Relaxed surfaces of NiZn (P4/mmm)

Miller indices refer to the conventional cell with roughly a = 2.7 Å, c = 3.2 Å. A slab's termination, or an adsorbate's site, needn't be the most stable one. Unless it was free, the lattice is the bulk crystal's, which may come from another functional.

A (201) slab (26 Ni and 26 Zn atoms), relaxed in r2SCAN:
52
Lattice="2.6915 0 0 0 13.8559 0 0 0 30.1005" pbc="T T F"
Ni 0 13.693 7.194
Zn 1.346 11.702 7.497
Zn 1.346 4.968 7.683
Ni 0 9.85 8.339
Ni 0 3.09 8.397
Zn 1.346 7.828 8.63
Zn 1.346 1.079 8.768
Ni 0 12.833 9.41
Ni 0 5.942 9.474
Zn 1.346 10.858 10.097
Zn 1.346 3.971 10.218
Ni 0 8.763 10.594
Ni 0 1.919 10.712
Zn 1.346 6.846 11.339
Zn 1.346 13.77 11.274
Ni 0 11.784 11.938
Ni 0 4.895 12.059
Zn 1.346 9.734 12.471
Zn 1.346 2.853 12.592
Ni 0 0.846 13.168
Ni 0 7.785 13.196
Zn 1.346 12.714 13.786
Zn 1.346 5.832 13.901
Ni 0 10.681 14.337
Ni 0 3.803 14.454
Zn 1.346 1.798 15.05
Zn 1.346 8.726 15.05
Ni 0 13.648 15.646
Ni 0 6.771 15.763
Zn 1.346 11.619 16.199
Zn 1.346 4.737 16.315
Ni 0 2.749 16.933
Ni 0 9.666 16.904
Zn 1.346 0.742 17.509
Zn 1.346 7.717 17.63
Ni 0 12.557 18.041
Ni 0 5.667 18.162
Zn 1.346 3.681 18.827
Zn 1.346 10.605 18.762
Ni 0 1.677 19.389
Ni 0 8.688 19.507
Zn 1.346 13.48 19.882
Zn 1.346 6.593 20.003
Ni 0 11.509 20.626
Ni 0 4.619 20.691
Zn 1.346 2.517 21.332
Zn 1.346 9.624 21.47
Ni 0 0.505 21.704
Ni 0 7.601 21.761
Zn 1.346 12.483 22.417
Zn 1.346 5.749 22.604
Ni 0 3.758 22.907
